Relaxed structures: Fm-3m Au(100) on Fm-3m Rb2Te(110)

6 cells of Au(100) on 1 of Rb2Te(110), with [011] along [1-10]; the film is strained by +3.2% and −2.7% in the plane and −0.7% along its normal. The learned potential PET-MAD placed the film on the substrate, for up to three pairs of terminations. DFT then relaxed up to 6 Å on each side of the interface, with the rest of the substrate held and the rest of the film rigid, and the same atoms of each slab alone.

The interface (36 Au, 12 Rb and 6 Te atoms), relaxed in r2SCAN+rVV10:
54
Lattice="6.0023 0 0 0 8.4885 0 0 0 40.96" pbc="T T F"
Rb 5.997 2.265 6.56
Rb 5.995 6.221 6.561
Te 2.992 4.243 6.689
Te 5.994 8.488 9.456
Rb 2.998 2.107 9.583
Rb 2.999 6.378 9.579
Rb 0 2.122 12.535
Te 3.001 4.244 12.535
Rb 0 6.366 12.535
Te 0 0 15.536
Rb 3.001 2.122 15.536
Rb 3.001 6.366 15.536
Te 2.989 4.237 18.446
Rb 5.989 2.139 18.562
Rb 5.989 6.335 18.553
Rb 2.968 2.136 21.43
Rb 2.969 6.321 21.433
Te 5.968 8.474 21.645
Au 1.506 8.464 24.042
Au 4.421 8.464 24.044
Au 1.405 2.842 24.269
Au 4.514 2.841 24.271
Au 1.405 5.597 24.268
Au 4.516 5.596 24.27
Au 2.959 1.359 26.135
Au 2.96 7.079 26.134
Au 5.961 1.353 26.212
Au 5.962 7.085 26.212
Au 2.959 4.219 26.259
Au 5.961 4.219 26.331
Au 1.47 8.464 28.249
Au 4.447 8.464 28.248
Au 1.475 2.783 28.26
Au 4.442 2.783 28.259
Au 1.475 5.657 28.259
Au 4.442 5.656 28.259
Au 2.958 1.39 30.286
Au 5.959 1.39 30.286
Au 2.958 4.219 30.286
Au 5.959 4.219 30.286
Au 2.958 7.049 30.286
Au 5.959 7.049 30.286
Au 1.455 2.799 32.341
Au 4.456 2.799 32.341
Au 1.455 5.628 32.341
Au 4.456 5.628 32.341
Au 1.455 8.458 32.341
Au 4.456 8.458 32.341
Au 2.956 1.386 34.368
Au 5.957 1.386 34.368
Au 2.956 4.215 34.368
Au 5.957 4.215 34.368
Au 2.956 7.045 34.368
Au 5.957 7.045 34.368

The slab of Fm-3m Rb2Te(110) alone (12 Rb and 6 Te atoms), relaxed in r2SCAN+rVV10:
18
Lattice="6.0023 0 0 0 8.4885 0 0 0 28" pbc="T T F"
Rb 5.997 2.265 6.529
Rb 5.995 6.221 6.53
Te 2.992 4.243 6.658
Te 5.994 8.488 9.425
Rb 2.999 6.378 9.548
Rb 2.998 2.107 9.552
Rb 0 2.122 12.504
Te 3.001 4.244 12.504
Rb 0 6.366 12.504
Te 0 0 15.505
Rb 3.001 2.122 15.505
Rb 3.001 6.366 15.505
Rb 0.003 2.138 18.454
Rb 0.002 6.344 18.451
Te 3.001 4.239 18.58
Te 0.002 8.481 21.339
Rb 3.001 1.963 21.471
Rb 3.007 6.506 21.459

The strained slab of Fm-3m Au(100) alone (36 Au atoms), relaxed in r2SCAN+rVV10:
36
Lattice="6.0023 0 0 0 8.4885 0 0 0 24" pbc="T T F"
Au 1.459 2.808 6.942
Au 4.459 2.807 6.942
Au 1.454 5.637 6.942
Au 4.459 5.637 6.942
Au 1.458 8.466 6.942
Au 4.459 8.466 6.942
Au 2.957 1.393 8.944
Au 5.958 1.393 8.943
Au 2.957 4.223 8.943
Au 5.958 4.222 8.944
Au 2.956 7.051 8.943
Au 5.958 7.052 8.945
Au 1.455 2.808 10.98
Au 4.456 2.808 10.98
Au 1.454 5.638 10.98
Au 4.455 5.638 10.98
Au 1.455 8.467 10.98
Au 4.456 8.467 10.98
Au 2.954 1.393 13.02
Au 5.955 1.393 13.02
Au 2.954 4.223 13.02
Au 5.955 4.223 13.02
Au 2.954 7.052 13.02
Au 5.955 7.052 13.02
Au 1.45 2.802 15.075
Au 4.451 2.802 15.075
Au 1.45 5.632 15.075
Au 4.451 5.632 15.075
Au 1.45 8.461 15.075
Au 4.451 8.461 15.075
Au 2.951 1.389 17.102
Au 5.953 1.389 17.102
Au 2.951 4.218 17.102
Au 5.953 4.218 17.102
Au 2.951 7.048 17.102
Au 5.953 7.048 17.102
